Computed properties of Co3Ag2PdSb6 (R-3)

This crystal was built from CoPdSb2 (P-3m1; itself a constructed crystal) by replacing 66.7% of the Pd by Ag in an ordered pattern.

Method
We optimised the atoms and lattice with plane-wave r2SCAN, keeping the symmetry. For comparison we relaxed it with the hybrid HSE06, PBEsol and the machine-learned potential PET-OMat-S.

Computing times, on virtual CPUs of a shared AMD EPYC server
Method | k-points | One run
r2SCAN | 5×5×5 | 90 s on 1 CPU
PBEsol | 5×5×5 | 52 s on 1 CPU
r2SCAN+rVV10 | 5×5×5 | 82 s on 2 CPUs
HSE12 | 5×5×5 | 78 s on 8 CPUs
HSE06 | 5×5×5 | 68 s on 8 CPUs
PET-OMat-S | n/a | under 1 s on 1 CPU
PBEsol+DMFT (w2dynamics) | 6×6×6 | not given
One run is the wall time to compute the 12-atom cell from scratch, at fixed geometry with those k-points, plus any analysis of its bands, orbitals and charges, which differs between methods. DMFT's k-points and times are for primitive cells, which can have fewer atoms, and one run covers its bands and all the iterations of its loop.

The properties listed below are for a state with no moment on Co. HSE06 tends to make a metal's bands too wide and its moments too large, so a GGA is often nearer to measurement. The density of states is a broadened average over interpolated bands, and can be 20% or more from the value at the Fermi level itself. A review of the runs doubts the density of states from HSE06 and HSE12, as the run may have ended in a false, metastable or unconverged electronic or spin state.

Properties
Formation energy (eV/atom): r2SCAN gives −0.042, HSE06 gives −0.044, PBEsol gives −0.138, PET-OMat-S gives −0.122
Volume per atom (Å³): r2SCAN gives 19.46, HSE06 gives 19.32, PBEsol gives 18.94, PET-OMat-S gives 19.92
Bulk modulus (GPa): PET-OMat-S gives 91
Density of states within 0.4 eV of E_F (states/eV per atom): r2SCAN gives 0.61, HSE06 gives 0.38, PBEsol gives 0.64

It has no band gap in r2SCAN, and the states at the Fermi level are mainly Co d and Sb p. It has none in HSE12 or HSE06 either. Dynamical mean-field theory (PBEsol+DMFT in w2dynamics; U = 7.3 eV and J = 0.88 eV on Co d; U = 5.1 eV and J = 0.7 eV on Pd d; a static U of 2 eV on Sb p) describes the paramagnet at 600 K. Such results depend on U and J, and some true Mott insulators stay metals. The paramagnet is a Fermi liquid. It has a mass enhancement of 1.3 and no large unscreened d moment.

Stability
At 0 K, PBEsol finds no imaginary vibration at the zone centre. Its r2SCAN energy of mixing from CoPdSb2 and CoAgSb2 in the P-3m1 structure is +9 meV/atom.

Structure
The crystal is trigonal (R-3). Its primitive cell in extended XYZ format, in Å:
12
Lattice="-2.0178 -3.495 5.5182 4.0357 0 5.5182 -2.0178 3.495 5.5182" pbc="T T T"
Co 0 0 0
Co 0 0 5.43
Co 0 0 11.124
Ag 0 0 2.741
Ag 0 0 13.813
Pd 0 0 8.277
Sb -1.946 -1.138 6.626
Sb -0.012 2.254 6.626
Sb 1.958 -1.116 6.626
Sb 0.012 -2.254 9.929
Sb 1.946 1.138 9.929
Sb -1.958 1.116 9.929